Relaxed crystal structures

MgNiTi2O6 (R-3), relaxed in r2SCAN+U:
{"group": "R-3", "cell": {"a": 5.052, "c": 27.659}, "sites": [["Mg", "6c", 0, 0, 0.1776], ["Ni", "6c", 0, 0, 0.325], ["Ti", "6c", 0, 0, 0.072], ["Ti", "6c", 0, 0, 0.4277], ["O", "18f", 0.6856, 0.9798, 0.1232], ["O", "18f", 0.6854, 0.9843, 0.6234]]}

Li2Ni2TiO5 (Cm), relaxed in r2SCAN+U:
{"group": "Cm", "cell": {"a": 9.739, "b": 2.964, "c": 7.251, "beta": 120.46}, "sites": [["Ti", "2a", 0, 0, 0], ["Ni", "2a", 0.1906, 0, 0.7938], ["Ni", "2a", 0.5963, 0, 0.4096], ["Li", "2a", 0.3931, 0, 0.5746], ["Li", "2a", 0.8038, 0, 0.2313], ["O", "2a", 0.0021, 0, 0.5017], ["O", "2a", 0.1801, 0, 0.2811], ["O", "2a", 0.4052, 0, 0.0846], ["O", "2a", 0.5899, 0, 0.9096], ["O", "2a", 0.8015, 0, 0.719]]}

Na2Ni2TiO5 (Cm), relaxed in r2SCAN+U:
{"group": "Cm", "cell": {"a": 10.319, "b": 3.015, "c": 7.565, "beta": 120.38}, "sites": [["Ti", "2a", 0, 0, 0], ["Ni", "2a", 0.1981, 0, 0.7941], ["Ni", "2a", 0.5994, 0, 0.4098], ["Na", "2a", 0.391, 0, 0.5815], ["Na", "2a", 0.8081, 0, 0.2127], ["O", "2a", 0.026, 0, 0.5115], ["O", "2a", 0.1627, 0, 0.2724], ["O", "2a", 0.4083, 0, 0.0778], ["O", "2a", 0.584, 0, 0.9122], ["O", "2a", 0.8024, 0, 0.7323]]}

Na2Ni2TiO5 (P-1), relaxed in r2SCAN+U:
{"group": "P-1", "cell": {"a": 5.198, "b": 6.22, "c": 6.877, "alpha": 102.98, "beta": 82.81, "gamma": 72.93}, "sites": [["Na", "1a", 0, 0, 0], ["Na", "1c", 0, 0.5, 0], ["Na", "2i", 0.7826, 0.3991, 0.3936], ["Ti", "2i", 0.1898, 0.12, 0.6089], ["Ni", "2i", 0.397, 0.1993, 0.1966], ["Ni", "2i", 0.5975, 0.3075, 0.8097], ["O", "2i", 0.6466, 0.3535, 0.0993], ["O", "2i", 0.1033, 0.0344, 0.3276], ["O", "2i", 0.321, 0.1311, 0.869], ["O", "2i", 0.4844, 0.2127, 0.4916], ["O", "2i", 0.9214, 0.4109, 0.6925]]}

Na2Ni2TiO5 (Pm), relaxed in r2SCAN+U:
{"group": "Pm", "cell": {"a": 5.222, "b": 3.023, "c": 13.191, "beta": 97.49}, "sites": [["Ti", "1a", 0, 0, 0], ["Ni", "1b", 0.5, 0.5, -0.003], ["O", "1a", 0.7144, 0, 0.0775], ["O", "1b", 0.1759, 0.5, 0.0791], ["Na", "1a", 0.4072, 0, 0.2034], ["Na", "1b", 0.901, 0.5, 0.2063], ["O", "1a", 0.1083, 0, 0.321], ["O", "1b", 0.6083, 0.5, 0.3207], ["Ni", "1a", 0.7961, 0, 0.3897], ["Ni", "1b", 0.3001, 0.5, 0.3928], ["O", "1a", 0.4903, 0, 0.5086], ["O", "1b", 0.0252, 0.5, 0.5084], ["Ti", "1a", 0.1984, 0, 0.5929], ["Ni", "1b", 0.7005, 0.5, 0.5909], ["O", "1a", 0.9151, 0, 0.6707], ["O", "1b", 0.3779, 0.5, 0.6724], ["Na", "1a", 0.6006, 0, 0.7996], ["Na", "1b", 0.1028, 0.5, 0.7979], ["O", "1a", 0.2886, 0, 0.9154], ["O", "1b", 0.8226, 0.5, 0.9139]]}

Ag2Ni2TiO5 (Pm), relaxed in r2SCAN+U:
{"group": "Pm", "cell": {"a": 5.233, "b": 3.026, "c": 14.885, "beta": 90.37}, "sites": [["Ni", "1a", 0, 0, 0], ["Ti", "1b", 0.4968, 0.5, 0.0035], ["O", "1a", 0.6502, 0, 0.0696], ["O", "1b", 0.1846, 0.5, 0.0683], ["Ag", "1a", 0.6672, 0, 0.2122], ["Ag", "1b", 0.1671, 0.5, 0.2095], ["O", "1a", 0.6676, 0, 0.3512], ["O", "1b", 0.166, 0.5, 0.3496], ["Ni", "1a", 0.3338, 0, 0.4051], ["Ni", "1b", 0.8373, 0.5, 0.4097], ["O", "1a", 0.9858, 0, 0.51], ["O", "1b", 0.5249, 0.5, 0.5108], ["Ti", "1a", 0.6736, 0, 0.5859], ["Ni", "1b", 0.1721, 0.5, 0.5829], ["O", "1a", 0.3563, 0, 0.6491], ["O", "1b", 0.8265, 0.5, 0.6524], ["Ag", "1a", 0.3394, 0, 0.7902], ["Ag", "1b", 0.8375, 0.5, 0.7955], ["O", "1a", 0.3481, 0, 0.9301], ["O", "1b", 0.818, 0.5, 0.933]]}

Ag2Ni2TiO5 (Pm), relaxed in r2SCAN+U:
{"group": "Pm", "cell": {"a": 5.226, "b": 3.015, "c": 15.052, "beta": 96.55}, "sites": [["Ni", "1a", 0, 0, 0], ["Ti", "1b", 0.5029, 0.5, 0.0035], ["O", "1a", 0.374, 0, 0.0703], ["O", "1b", 0.8394, 0.5, 0.0677], ["Ag", "1a", 0.4104, 0, 0.2132], ["Ag", "1b", 0.9068, 0.5, 0.2071], ["O", "1a", 0.4611, 0, 0.3529], ["O", "1b", 0.9597, 0.5, 0.3455], ["Ni", "1a", 0.1389, 0, 0.4045], ["Ni", "1b", 0.6545, 0.5, 0.4078], ["O", "1a", 0.8487, 0, 0.5089], ["O", "1b", 0.307, 0.5, 0.5132], ["Ti", "1a", 0.1835, 0, 0.5872], ["Ni", "1b", 0.6848, 0.5, 0.5847], ["O", "1a", 0.5247, 0, 0.6507], ["O", "1b", 0.0511, 0.5, 0.6539], ["Ag", "1a", 0.5876, 0, 0.7911], ["Ag", "1b", 0.0909, 0.5, 0.7961], ["O", "1a", 0.627, 0, 0.9305], ["O", "1b", 0.1592, 0.5, 0.9331]]}
